Relaxed structures: Fm-3m CaF2(110) on P2/c Lu2WO6(001)

2 cells of CaF2(110) on 1 of Lu2WO6(001), with [001] along [010]; the film is strained by −2.9% and −4.0% in the plane and +3.0% along its normal. The learned potential PET-MAD placed the film on the substrate, for up to three pairs of terminations. DFT then relaxed up to 6 Å on each side of the interface, with the rest of the substrate held and the rest of the film rigid, and the same atoms of each slab alone.

The interface (20 Ca, 40 F, 16 Lu, 48 O and 8 W atoms), relaxed in r2SCAN+rVV10:
132
Lattice="5.2086 0 0 0 7.4543 0 0 0 53.76" pbc="T T F"
O 1.168 1.781 6.847
O 5.042 6.751 6.99
O 3.694 3.152 7.094
Lu 1.858 3.941 7.226
O 2.34 6.14 7.254
W 1.247 0.182 7.625
O 0.281 4.489 8.755
O 2.74 0.702 8.861
Lu 3.921 6.093 8.884
Lu 4.202 2.48 8.975
O 0.215 0.376 9.212
O 2.709 4.088 9.287
O 0.749 2.714 10.498
W 1.251 4.483 10.53
O 2.399 6.123 10.589
Lu 1.681 0.713 10.885
O 5.024 5.592 10.922
O 3.381 2.053 11.201
O 1.823 4.286 12.292
O 0.165 0.738 12.477
Lu 3.568 5.606 12.581
O 2.797 0.177 12.851
W 3.932 1.838 12.948
O 4.481 3.596 12.948
O 2.504 2.248 14.203
O 5.023 5.966 14.159
Lu 1.242 0.15 14.419
Lu 0.957 3.877 14.419
O 2.504 5.506 14.634
O 5.023 1.788 14.679
O 4.481 4.158 15.89
W 3.932 5.916 15.89
O 2.797 0.123 15.987
Lu 3.568 2.148 16.256
O 0.165 7.016 16.36
O 1.823 3.468 16.545
O 3.386 5.717 17.657
O 5.043 2.169 17.843
Lu 1.641 7.037 17.946
O 2.411 1.608 18.216
W 1.277 3.269 18.313
O 0.727 5.027 18.313
O 0.185 7.397 19.524
O 2.705 3.679 19.569
Lu 3.966 1.581 19.784
Lu 4.252 5.308 19.784
O 0.185 3.219 20.044
O 2.705 6.937 19.999
O 0.727 5.589 21.255
W 1.277 7.347 21.255
O 2.411 1.554 21.352
Lu 1.641 3.579 21.622
O 5.043 0.992 21.725
O 3.386 4.899 21.911
O 1.819 7.152 23.018
O 0.175 3.594 23.241
Lu 3.543 1.02 23.285
O 2.804 3.021 23.559
W 3.941 4.717 23.667
O 4.456 6.481 23.702
O 4.952 1.412 24.948
O 2.495 5.046 24.852
Lu 1.276 3.079 25.185
Lu 1.012 6.698 25.213
O 2.485 1.001 25.345
O 5.025 4.718 25.428
W 3.917 1.415 26.567
O 2.78 3.039 26.82
O 4.529 7.183 26.947
Lu 3.592 5.073 27.036
O 1.911 6.237 27.003
O 0.056 2.497 27.117
F 2.983 1.13 28.473
F 5.087 4.843 28.736
Ca 1.387 2.952 28.909
Ca 1.268 6.671 28.992
F 2.642 4.806 29.084
F 0.349 1.113 29.412
F 2.652 2.86 30.895
F 2.634 6.779 30.892
Ca 4.035 1.099 30.989
F 0.102 3.095 30.974
Ca 3.924 4.813 30.972
F 0.054 6.568 31.026
F 0.066 1.101 32.918
Ca 1.376 2.959 32.921
F 2.691 4.821 32.895
Ca 1.375 6.684 32.93
F 2.715 1.093 32.951
F 0.046 4.816 32.989
Ca 3.987 1.093 34.905
F 0.104 2.957 34.905
F 2.66 2.956 34.905
Ca 3.987 4.82 34.905
F 0.104 6.684 34.905
F 2.66 6.683 34.905
F 0.056 1.092 36.883
F 2.708 1.093 36.882
Ca 1.382 2.957 36.883
F 0.056 4.82 36.883
F 2.708 4.82 36.882
Ca 1.382 6.684 36.883
Ca 3.987 1.093 38.86
F 0.104 2.957 38.859
F 2.66 2.956 38.86
Ca 3.987 4.82 38.86
F 0.104 6.684 38.859
F 2.66 6.683 38.86
F 0.056 1.092 40.837
F 2.708 1.093 40.837
Ca 1.382 2.957 40.837
F 0.056 4.82 40.837
F 2.708 4.82 40.837
Ca 1.382 6.684 40.837
Ca 3.987 1.092 42.795
F 0.109 2.955 42.822
F 2.658 2.955 42.823
Ca 3.987 4.819 42.795
F 0.109 6.682 42.822
F 2.658 6.682 42.823
F 0.059 1.09 44.769
F 2.704 1.09 44.771
F 0.059 4.817 44.769
F 2.704 4.817 44.771
Ca 1.382 2.954 44.861
Ca 1.382 6.681 44.861
Ca 3.987 1.089 46.615
Ca 3.987 4.816 46.615
F 0.059 2.953 46.792
F 2.707 2.952 46.797
F 0.059 6.68 46.792
F 2.707 6.679 46.797

The strained slab of Fm-3m CaF2(110) alone (20 Ca and 40 F atoms), relaxed in r2SCAN+rVV10:
60
Lattice="5.2086 0 0 0 7.4543 0 0 0 32" pbc="T T F"
F 0.116 1.074 7.102
F 2.677 1.074 7.1
F 0.114 4.801 7.099
F 2.679 4.801 7.101
Ca 1.396 2.938 7.261
Ca 1.396 6.664 7.261
Ca 4.001 1.074 9.024
Ca 4 4.802 9.025
F 0.113 2.938 9.111
F 2.679 2.938 9.112
F 0.114 6.665 9.112
F 2.679 6.665 9.112
F 0.069 1.075 11.056
F 2.724 1.075 11.056
Ca 1.396 2.938 11.084
F 0.07 4.802 11.056
F 2.724 4.802 11.056
Ca 1.396 6.666 11.084
Ca 4 1.076 13.036
F 0.118 2.939 13.035
F 2.674 2.939 13.035
Ca 4 4.803 13.036
F 0.118 6.667 13.035
F 2.674 6.666 13.035
F 0.07 1.075 15.012
F 2.722 1.076 15.012
Ca 1.396 2.94 15.013
F 0.07 4.802 15.012
F 2.722 4.803 15.012
Ca 1.396 6.667 15.013
Ca 4 1.076 16.99
F 0.118 2.939 16.989
F 2.674 2.939 16.99
Ca 4 4.803 16.99
F 0.118 6.667 16.989
F 2.674 6.666 16.99
F 0.07 1.075 18.967
F 2.722 1.076 18.967
Ca 1.396 2.94 18.967
F 0.07 4.802 18.967
F 2.722 4.803 18.967
Ca 1.396 6.667 18.967
Ca 4.001 1.075 20.925
Ca 4.001 4.802 20.925
F 0.123 2.938 20.952
F 2.672 2.938 20.953
F 0.123 6.665 20.952
F 2.672 6.665 20.953
F 0.073 1.073 22.899
F 2.717 1.073 22.901
F 0.073 4.8 22.899
F 2.717 4.8 22.901
Ca 1.396 2.936 22.991
Ca 1.396 6.664 22.991
Ca 4.001 1.072 24.745
Ca 4.001 4.799 24.745
F 0.073 2.936 24.922
F 2.721 2.935 24.927
F 0.073 6.663 24.922
F 2.721 6.662 24.927

The interface (20 Ca, 40 F, 16 Lu, 48 O and 8 W atoms), relaxed in r2SCAN+rVV10:
132
Lattice="5.2086 0 0 0 7.4543 0 0 0 56" pbc="T T F"
O 2.037 0.87 7.519
O 0.066 6.546 8.681
W 1.328 0.436 9.009
Lu 1.212 4.472 9.006
O 0.496 2.238 9.081
O 2.45 6.17 9.099
O 2.64 0.897 10.402
O 5.128 4.483 10.564
Lu 3.919 6.3 10.602
Lu 4.263 2.369 10.808
O 2.451 4.023 10.772
O 0.094 0.431 10.974
W 1.252 4.483 12.239
O 0.687 2.741 12.28
O 2.458 6.103 12.267
Lu 1.588 0.678 12.505
O 5.108 5.643 12.694
O 3.339 2.046 12.882
O 1.823 4.286 13.976
O 0.165 0.738 14.161
Lu 3.568 5.606 14.265
O 2.797 0.177 14.535
W 3.932 1.838 14.632
O 4.481 3.596 14.632
O 5.023 5.966 15.843
O 2.504 2.248 15.888
Lu 1.242 0.15 16.103
Lu 0.957 3.877 16.103
O 2.504 5.506 16.318
O 5.023 1.788 16.363
O 4.481 4.158 17.574
W 3.932 5.916 17.574
O 2.797 0.123 17.671
Lu 3.568 2.148 17.941
O 0.165 7.016 18.044
O 1.823 3.468 18.23
O 3.386 5.717 19.341
O 5.043 2.169 19.527
Lu 1.641 7.037 19.63
O 2.411 1.608 19.9
W 1.277 3.269 19.997
O 0.727 5.027 19.997
O 0.185 7.397 21.208
O 2.705 3.679 21.253
Lu 3.966 1.581 21.468
Lu 4.252 5.308 21.468
O 0.185 3.219 21.728
O 2.705 6.937 21.683
O 0.727 5.589 22.939
W 1.277 7.347 22.939
O 2.411 1.554 23.036
Lu 1.641 3.579 23.306
O 5.043 0.992 23.41
O 3.386 4.899 23.595
O 1.824 7.125 24.685
Lu 3.539 1.032 24.949
O 0.141 3.585 24.931
O 2.745 3.094 25.264
W 3.913 4.666 25.393
O 4.425 6.438 25.417
O 4.886 1.306 26.617
O 2.443 5.084 26.733
O 2.443 1.051 26.814
Lu 1.024 6.813 26.816
Lu 1.189 2.951 26.949
O 4.953 4.589 27.151
W 3.767 1.188 28.276
O 4.875 6.965 28.462
O 2.768 2.791 28.612
Lu 3.532 5.253 28.644
O 0.057 2.238 28.757
O 2.448 7.156 28.772
F 3.973 0.971 30.373
F 4.767 4.923 30.408
F 2.212 4.974 30.366
Ca 0.872 6.884 30.499
Ca 0.98 3.11 30.597
F 1.491 1.233 31.393
F 4.835 3.048 32.459
F 4.846 6.814 32.494
Ca 3.435 1.193 32.574
F 2.231 3.238 32.59
Ca 3.582 4.949 32.579
F 2.21 6.644 32.565
F 2.221 1.206 34.516
F 4.78 1.21 34.504
Ca 0.919 3.07 34.506
F 4.816 4.928 34.496
Ca 0.92 6.796 34.498
F 2.254 4.937 34.575
Ca 3.523 1.206 36.487
F 2.197 3.069 36.486
F 4.849 3.07 36.486
Ca 3.523 4.933 36.487
F 2.197 6.796 36.486
F 4.849 6.797 36.486
F 2.245 1.206 38.463
F 4.801 1.205 38.464
Ca 0.919 3.07 38.464
F 2.245 4.933 38.463
F 4.801 4.932 38.464
Ca 0.919 6.797 38.464
Ca 3.523 1.206 40.441
F 2.197 3.069 40.441
F 4.849 3.07 40.441
Ca 3.523 4.933 40.441
F 2.197 6.796 40.441
F 4.849 6.797 40.441
F 2.245 1.206 42.418
F 4.801 1.205 42.418
Ca 0.919 3.07 42.418
F 2.245 4.933 42.418
F 4.801 4.932 42.418
Ca 0.919 6.797 42.418
Ca 3.524 1.205 44.376
F 2.195 3.068 44.404
F 4.854 3.068 44.403
Ca 3.524 4.932 44.376
F 2.195 6.795 44.404
F 4.854 6.795 44.403
F 4.805 1.203 46.35
F 4.805 4.93 46.35
F 2.24 1.203 46.352
Ca 0.918 3.067 46.442
F 2.24 4.93 46.352
Ca 0.918 6.794 46.442
Ca 3.524 1.202 48.197
Ca 3.524 4.929 48.197
F 2.244 3.065 48.378
F 4.804 3.066 48.374
F 2.244 6.792 48.378
F 4.804 6.793 48.374
